Relaxed crystal structures

Mn2GeP (P-6m2), relaxed in r2SCAN:
{"group": "P-6m2", "cell": {"a": 3.574, "c": 5.498}, "sites": [["Mn", "2g", 0, 0, 0.261], ["Ge", "1c", "1/3", "2/3", 0], ["P", "1f", "2/3", "1/3", 0.5]]}

Mn2GeP (Pmma), relaxed in r2SCAN:
{"group": "Pmma", "cell": {"a": 5.58, "b": 3.59, "c": 6.151}, "sites": [["Mn", "2a", 0, 0, 0], ["Mn", "2d", 0, 0.5, 0.5], ["Ge", "2e", 0.25, 0, 0.3378], ["P", "2f", 0.25, 0.5, 0.8303]]}

Mn5Ge2P (Cmcm), relaxed in r2SCAN:
{"group": "Cmcm", "cell": {"a": 12.182, "b": 7.122, "c": 4.932}, "sites": [["Mn", "8e", 0.3434, 0, 0], ["Mn", "4c", 0, 0.261, 0.25], ["Mn", "8g", 0.1165, 0.8784, 0.25], ["P", "4c", 0, 0.6137, 0.25], ["Ge", "8g", 0.3007, 0.6946, 0.25]]}
